Relaxed point defects in MgZn7Se8 (F-43m)

Each is one defect in a periodic cell, named by the atoms that it adds and removes. Nearby atoms may have rearranged, and its site needn't be the most stable one. Unless it was free, the lattice is the bulk crystal's, which may come from another functional.

One Zn vacancy (Mg4Se32Zn27, net moment 1.7 μB), relaxed in r2SCAN:
63
Lattice="0 11.4021 0 -11.4021 0 0 -11.4021 11.4021 11.4021" pbc="T T T"
Zn -5.701 0 0
Mg 0 0 0
Zn -8.544 2.858 0.006
Mg -5.701 5.701 0
Zn 0 5.701 0
Zn -2.858 8.544 0.006
Se -4.273 1.427 1.427
Se -1.427 4.273 1.427
Se -9.975 7.129 1.427
Se -7.129 9.975 1.427
Se -9.941 1.461 1.461
Se -7.16 4.242 1.47
Se -4.242 7.16 1.47
Se -1.461 9.941 1.461
Zn -11.396 2.858 2.858
Zn -5.668 2.89 2.89
Zn -8.512 5.734 2.89
Zn -2.89 5.668 2.89
Zn -11.408 8.544 2.858
Zn -5.734 8.512 2.89
Zn -8.544 11.408 2.858
Zn -2.858 11.396 2.858
Se -9.932 4.242 4.242
Se -12.872 7.16 4.242
Se -4.242 9.932 4.242
Se -7.16 12.872 4.242
Se -4.312 4.312 4.312
Se -7.09 7.09 4.312
Se -9.975 9.975 4.273
Se -12.829 12.829 4.273
Mg -11.402 5.701 5.701
Zn -14.292 8.512 5.734
Zn -8.512 8.512 5.668
Zn -11.402 11.402 5.701
Mg -5.701 11.402 5.701
Zn -14.292 14.292 5.668
Zn -8.512 14.292 5.734
Se -15.714 7.09 7.09
Se -12.829 9.975 7.129
Se -9.975 12.829 7.129
Se -7.09 15.714 7.09
Se -9.932 7.16 7.16
Se -7.16 9.932 7.16
Se -15.644 12.872 7.16
Se -12.872 15.644 7.16
Zn -17.07 8.512 8.512
Zn -11.396 8.544 8.544
Zn -14.26 11.408 8.544
Zn -8.544 11.396 8.544
Zn -17.137 14.292 8.512
Zn -11.408 14.26 8.544
Zn -14.292 17.137 8.512
Zn -8.512 17.07 8.512
Se -9.941 9.941 9.941
Se -12.863 12.863 9.941
Se -15.644 15.644 9.932
Se -18.562 18.562 9.932
Se -15.675 9.975 9.975
Se -18.531 12.829 9.975
Se -9.975 15.675 9.975
Se -12.829 18.531 9.975
Zn -14.26 14.26 11.396
Zn -19.946 19.946 11.396
